Relaxed structures from a DFT study of ZnCl2 adsorbed on α-cristobalite SiO2(101) with 4.9 single silanols per nm²

They can include metastable forms and reference structures, such as a clean host or a free molecule. Learned potentials proposed many of the starting structures, and made any amorphous part.

A slab (Cl2H16O64Si32Zn), relaxed in r2SCAN+rVV10 with the first 40 atoms held:
115
Lattice="12.8567 0 0 -2.0524 12.6918 0 0 0 29" pbc="T T F"
H 7.08 2.814 5
H 3.353 5.987 5
H -0.375 9.16 5
H 8.755 12.333 5
H 1.73 0.184 5.474
H 10.859 3.357 5.474
H 7.132 6.53 5.474
H 3.405 9.703 5.474
O 5.86 1.102 6.332
O 2.133 4.275 6.332
O 11.262 7.448 6.332
O 7.535 10.621 6.332
Si 6.589 2.542 6.355
Si 2.862 5.715 6.355
Si -0.866 8.888 6.355
Si 8.264 12.061 6.355
Si 2.254 0.294 6.843
O 9.267 0.518 6.773
Si 11.383 3.467 6.843
O 5.539 3.691 6.773
Si 7.656 6.64 6.843
O 1.812 6.864 6.773
Si 3.929 9.813 6.843
O 10.941 10.037 6.773
O 0 2.816 6.898
O 9.129 5.989 6.898
O 5.402 9.162 6.898
O 1.675 12.335 6.898
Si 5.232 0.017 7.345
O 2.383 1.84 7.29
Si 1.505 3.19 7.345
O 11.512 5.013 7.29
Si 10.634 6.363 7.345
O 7.785 8.186 7.29
Si 6.907 9.536 7.345
O 4.058 11.358 7.29
O 7.806 2.577 7.414
O 4.078 5.75 7.414
O 0.351 8.923 7.414
O 9.48 12.096 7.414
Si 10.778 11.24 7.845
Si 9.107 1.718 7.854
O 10.408 2.674 7.864
Si 5.377 4.893 7.859
O 6.681 5.844 7.863
Si 1.648 8.065 7.851
O 2.952 9.019 7.866
O -0.771 12.189 7.864
O 5.266 0.633 8.839
O 1.53 3.829 8.823
O 10.633 7 8.827
O 6.972 10.161 8.827
O 10.558 10.672 9.337
O 8.924 1.135 9.351
O 5.173 4.345 9.367
O 1.425 7.51 9.351
O 0.091 2.14 10.225
O 5.535 8.443 10.2
O 1.74 11.666 10.246
Si 4.605 0.381 10.283
Si 0.869 3.562 10.267
O 9.24 5.312 10.277
Si 9.996 6.746 10.288
Si 6.309 9.864 10.259
O 3.607 1.588 10.645
O -0.148 4.76 10.622
O 5.266 11.067 10.564
O 8.972 7.941 10.652
Si 9.413 1.327 10.885
Si 5.665 4.525 10.905
Si 1.928 7.667 10.882
Si 11.055 10.863 10.861
O 3.405 7.051 11.042
O -0.335 10.205 11.04
O 10.89 0.72 11.118
O 7.138 3.905 11.092
O 9.499 2.883 11.287
O 5.762 6.078 11.341
O 2.055 9.235 11.3
Si 1.195 10.586 11.319
O -1.623 12.421 11.262
O 5.761 0.322 11.421
Si 12.435 1.105 11.37
O 2.034 3.557 11.384
Si 8.678 4.273 11.396
O 11.186 6.777 11.379
Si 4.934 7.465 11.352
O 7.429 9.891 11.42
Si 5.064 12.188 11.704
O 8.368 0.498 11.815
Si 3.36 2.724 11.784
Si -0.379 5.891 11.764
O 0.908 6.872 11.842
Si 8.782 9.073 11.807
O 10.019 10.113 11.828
O 4.634 3.713 11.854
O 5.13 8.288 12.736
O -0.21 1.788 12.831
O 1.415 11.249 12.827
O 8.812 4.93 12.869
H 0.958 12.084 13.006
H 5.23 10.484 13.15
O 4.802 11.358 13.119
H 0.685 1.763 13.197
O 2.976 2.013 13.187
H 9.698 5.049 13.232
O -0.742 5.193 13.183
O 8.697 8.443 13.285
H -0.367 4.329 13.38
H 8.1 7.709 13.447
H 4.453 8.278 13.442
H 3.65 1.656 13.8
Zn 3.024 11.174 14.254
Cl 3.082 9.103 14.862
Cl 4.798 0.449 15.109

A slab (Cl2H16O64Si32Zn), relaxed in r2SCAN+rVV10 with the first 40 atoms held:
115
Lattice="12.8567 0 0 -2.0524 12.6918 0 0 0 29" pbc="T T F"
H 7.08 2.814 5
H 3.353 5.987 5
H -0.375 9.16 5
H 8.755 12.333 5
H 1.73 0.184 5.474
H 10.859 3.357 5.474
H 7.132 6.53 5.474
H 3.405 9.703 5.474
O 5.86 1.102 6.332
O 2.133 4.275 6.332
O 11.262 7.448 6.332
O 7.535 10.621 6.332
Si 6.589 2.542 6.355
Si 2.862 5.715 6.355
Si -0.866 8.888 6.355
Si 8.264 12.061 6.355
Si 2.254 0.294 6.843
O 9.267 0.518 6.773
Si 11.383 3.467 6.843
O 5.539 3.691 6.773
Si 7.656 6.64 6.843
O 1.812 6.864 6.773
Si 3.929 9.813 6.843
O 10.941 10.037 6.773
O 0 2.816 6.898
O 9.129 5.989 6.898
O 5.402 9.162 6.898
O 1.675 12.335 6.898
Si 5.232 0.017 7.345
O 2.383 1.84 7.29
Si 1.505 3.19 7.345
O 11.512 5.013 7.29
Si 10.634 6.363 7.345
O 7.785 8.186 7.29
Si 6.907 9.536 7.345
O 4.058 11.358 7.29
O 7.806 2.577 7.414
O 4.078 5.75 7.414
O 0.351 8.923 7.414
O 9.48 12.096 7.414
Si 10.779 11.237 7.849
Si 9.103 1.717 7.851
O 10.409 2.67 7.865
Si 5.38 4.892 7.856
O 6.68 5.848 7.864
Si 1.651 8.067 7.858
O 2.954 9.021 7.862
O -0.777 12.196 7.864
O 5.291 0.672 8.812
O 1.489 3.799 8.846
O 10.644 7.018 8.814
O 6.927 10.181 8.822
O 8.89 1.13 9.339
O 10.582 10.652 9.341
O 5.203 4.322 9.361
O 1.469 7.529 9.372
Si 4.595 0.406 10.232
O 5.493 8.506 10.243
O 1.736 11.697 10.167
Si 0.852 3.631 10.319
O 9.233 5.34 10.252
Si 9.982 6.777 10.261
Si 6.26 9.933 10.265
O 0.013 2.246 10.389
O 3.572 1.619 10.539
O 8.947 7.972 10.593
O 5.231 11.133 10.596
O -0.099 4.879 10.665
Si 9.366 1.331 10.873
Si 5.69 4.527 10.896
Si 1.946 7.756 10.909
Si 11.061 10.867 10.873
O 10.828 0.679 11.095
O 7.166 3.937 11.144
O 3.411 7.132 11.149
O -0.314 10.28 11.103
O 9.523 2.894 11.237
O -1.688 12.44 11.232
O 5.766 6.088 11.289
O 2.078 9.326 11.286
Si 1.223 10.691 11.339
O 5.725 0.418 11.385
Si 12.355 1.097 11.395
O 2.055 3.59 11.407
Si 8.722 4.29 11.387
O 11.152 6.843 11.367
Si 4.962 7.483 11.393
O 7.422 9.972 11.389
Si 3.38 2.727 11.695
Si 8.736 9.097 11.744
Si 4.996 12.248 11.75
O 8.311 0.565 11.83
O 4.651 3.7 11.834
Si -0.385 6.015 11.799
O 10.019 10.081 11.826
O 0.887 7.012 11.872
O 5.197 8.183 12.845
O 1.427 11.483 12.756
O 12.567 1.679 12.92
O 8.968 4.942 12.853
H 3.276 0.911 13.053
O 3.096 1.869 13.092
H 9.877 4.925 13.187
O -0.799 5.369 13.218
H 6.091 8.113 13.207
O 8.375 8.398 13.166
H 2.267 11.337 13.211
O 4.647 11.53 13.164
H 5.02 10.659 13.336
H 8.862 7.613 13.433
H 12.411 1.018 13.619
H -0.099 4.993 13.789
Zn 1.5 2.215 14.374
Cl 1.618 4.313 14.784
Cl 1.024 0.337 15.298

A slab (Cl2H16O64Si32Zn), relaxed in r2SCAN+rVV10 with the first 40 atoms held:
115
Lattice="12.8567 0 0 -2.0524 12.6918 0 0 0 29" pbc="T T F"
H 7.08 2.814 5
H 3.353 5.987 5
H -0.375 9.16 5
H 8.755 12.333 5
H 1.73 0.184 5.474
H 10.859 3.357 5.474
H 7.132 6.53 5.474
H 3.405 9.703 5.474
O 5.86 1.102 6.332
O 2.133 4.275 6.332
O 11.262 7.448 6.332
O 7.535 10.621 6.332
Si 6.589 2.542 6.355
Si 2.862 5.715 6.355
Si -0.866 8.888 6.355
Si 8.264 12.061 6.355
Si 2.254 0.294 6.843
O 9.267 0.518 6.773
Si 11.383 3.467 6.843
O 5.539 3.691 6.773
Si 7.656 6.64 6.843
O 1.812 6.864 6.773
Si 3.929 9.813 6.843
O 10.941 10.037 6.773
O 0 2.816 6.898
O 9.129 5.989 6.898
O 5.402 9.162 6.898
O 1.675 12.335 6.898
Si 5.232 0.017 7.345
O 2.383 1.84 7.29
Si 1.505 3.19 7.345
O 11.512 5.013 7.29
Si 10.634 6.363 7.345
O 7.785 8.186 7.29
Si 6.907 9.536 7.345
O 4.058 11.358 7.29
O 7.806 2.577 7.414
O 4.078 5.75 7.414
O 0.351 8.923 7.414
O 9.48 12.096 7.414
Si 1.653 8.066 7.849
Si 9.108 1.718 7.856
O 10.408 2.677 7.862
Si 5.372 4.89 7.851
O 6.678 5.842 7.864
O 2.952 9.023 7.863
Si 10.78 11.238 7.854
O -0.776 12.195 7.863
O 5.261 0.666 8.818
O 1.51 3.84 8.819
O 10.671 6.991 8.832
O 6.911 10.173 8.829
O 5.12 4.311 9.335
O 1.475 7.489 9.347
O 8.961 1.141 9.36
O 10.595 10.673 9.358
Si 4.563 0.444 10.249
O 9.099 5.416 10.226
O 1.709 11.729 10.228
O 0.039 2.217 10.272
Si 0.841 3.629 10.263
Si 9.967 6.779 10.265
O 5.469 8.538 10.288
Si 6.253 9.956 10.286
O 3.553 1.668 10.546
O -0.176 4.84 10.586
O 9.008 8.038 10.571
O 5.252 11.18 10.622
Si 9.378 1.414 10.906
Si 5.626 4.509 10.861
Si 1.951 7.737 10.875
Si 11.062 10.892 10.895
O 7.09 3.86 11.02
O 10.848 0.824 11.248
O 9.491 2.994 11.205
O 5.771 6.074 11.225
O 3.406 7.11 11.156
O 2.065 9.307 11.217
O -0.323 10.294 11.155
O -1.688 12.469 11.247
Si 8.602 4.337 11.332
O 5.71 0.458 11.387
Si 12.408 1.153 11.389
O 2.004 3.647 11.381
O 11.105 6.734 11.422
Si 4.962 7.462 11.399
O 7.425 9.984 11.403
Si 1.227 10.677 11.371
Si 3.312 2.758 11.723
Si -0.374 5.961 11.737
O 8.305 0.639 11.831
O 4.591 3.737 11.842
O 0.867 6.987 11.819
Si 8.747 9.118 11.751
Si 4.997 12.318 11.752
O 10.008 10.131 11.854
O 8.775 5.064 12.77
O 1.47 11.345 12.834
O -0.085 1.81 12.872
O 5.194 8.081 12.881
H 0.87 1.806 13.096
O 2.89 1.984 13.091
O 8.41 8.354 13.144
O -0.505 5.204 13.191
H 6.098 8.048 13.221
H 2.372 11.294 13.181
O 4.631 11.639 13.184
H 3.342 1.169 13.334
H 8.79 7.478 13.284
H 9.041 4.475 13.503
H 5.188 10.936 13.527
H 0.23 5.331 13.817
Zn 11.98 3.225 14.233
Cl 9.905 2.771 14.517
Cl 0.874 3.7 15.396

A slab (Cl2H16O64Si32Zn), relaxed in r2SCAN+rVV10 with the first 40 atoms held:
115
Lattice="12.8567 0 0 -2.0524 12.6918 0 0 0 29" pbc="T T F"
H 7.08 2.814 5
H 3.353 5.987 5
H -0.375 9.16 5
H 8.755 12.333 5
H 1.73 0.184 5.474
H 10.859 3.357 5.474
H 7.132 6.53 5.474
H 3.405 9.703 5.474
O 5.86 1.102 6.332
O 2.133 4.275 6.332
O 11.262 7.448 6.332
O 7.535 10.621 6.332
Si 6.589 2.542 6.355
Si 2.862 5.715 6.355
Si -0.866 8.888 6.355
Si 8.264 12.061 6.355
Si 2.254 0.294 6.843
O 9.267 0.518 6.773
Si 11.383 3.467 6.843
O 5.539 3.691 6.773
Si 7.656 6.64 6.843
O 1.812 6.864 6.773
Si 3.929 9.813 6.843
O 10.941 10.037 6.773
O 0 2.816 6.898
O 9.129 5.989 6.898
O 5.402 9.162 6.898
O 1.675 12.335 6.898
Si 5.232 0.017 7.345
O 2.383 1.84 7.29
Si 1.505 3.19 7.345
O 11.512 5.013 7.29
Si 10.634 6.363 7.345
O 7.785 8.186 7.29
Si 6.907 9.536 7.345
O 4.058 11.358 7.29
O 7.806 2.577 7.414
O 4.078 5.75 7.414
O 0.351 8.923 7.414
O 9.48 12.096 7.414
Si 9.107 1.724 7.839
Si 1.653 8.066 7.85
O 10.413 2.673 7.867
Si 5.373 4.89 7.85
O 6.68 5.842 7.864
O 2.952 9.024 7.862
Si 10.779 11.235 7.851
O -0.779 12.196 7.865
O 5.274 0.649 8.829
O 1.502 3.816 8.833
O 10.682 6.99 8.831
O 6.913 10.173 8.83
O 8.917 1.157 9.338
O 5.146 4.291 9.331
O 1.479 7.484 9.342
O 10.581 10.647 9.342
O 9.221 5.34 10.242
O 1.754 11.674 10.219
Si 4.61 0.385 10.273
Si 0.904 3.614 10.313
Si 10.034 6.742 10.286
O 5.545 8.497 10.307
Si 6.303 9.926 10.305
O 0.142 2.175 10.371
O 3.598 1.595 10.617
O 9.016 7.949 10.618
O -0.124 4.794 10.677
O 5.297 11.135 10.679
Si 5.695 4.472 10.844
Si 9.403 1.374 10.856
Si 2 7.692 10.864
Si 11.103 10.809 10.866
O 7.169 3.821 10.966
O 10.87 0.724 11.092
O 3.462 7.048 11.071
O -0.275 10.207 11.05
O 5.842 6.032 11.218
O 2.138 9.261 11.23
O -1.644 12.385 11.242
Si 12.419 1.044 11.348
O 9.566 2.925 11.286
Si 8.672 4.281 11.333
Si 1.26 10.607 11.339
O 5.75 0.364 11.419
O 2.106 3.635 11.386
O 11.181 6.736 11.423
Si 5.003 7.407 11.388
O 7.501 9.962 11.388
O 8.356 0.636 11.826
Si 3.391 2.728 11.758
O 4.693 3.683 11.842
Si -0.315 5.944 11.821
O 0.939 6.957 11.825
Si 8.79 9.067 11.771
O 10.088 10.033 11.847
Si 5.066 12.282 11.803
O 8.798 5.005 12.78
O 1.423 11.287 12.811
O 12.49 1.597 12.923
O 5.151 7.987 12.89
O 2.993 2.021 13.17
H 6.043 8.103 13.236
O 8.431 8.348 13.182
H 0.489 1.915 13.253
O -0.377 5.324 13.304
H 8.805 7.474 13.341
H 2.224 11.069 13.3
O 4.841 11.678 13.286
H 3.385 1.163 13.36
H 9.038 4.451 13.538
H 11.743 4.784 13.612
H 5.631 11.527 13.818
Zn 10.861 1.339 14.184
Cl 8.269 11.997 14.337
Cl 10.421 3.296 14.925
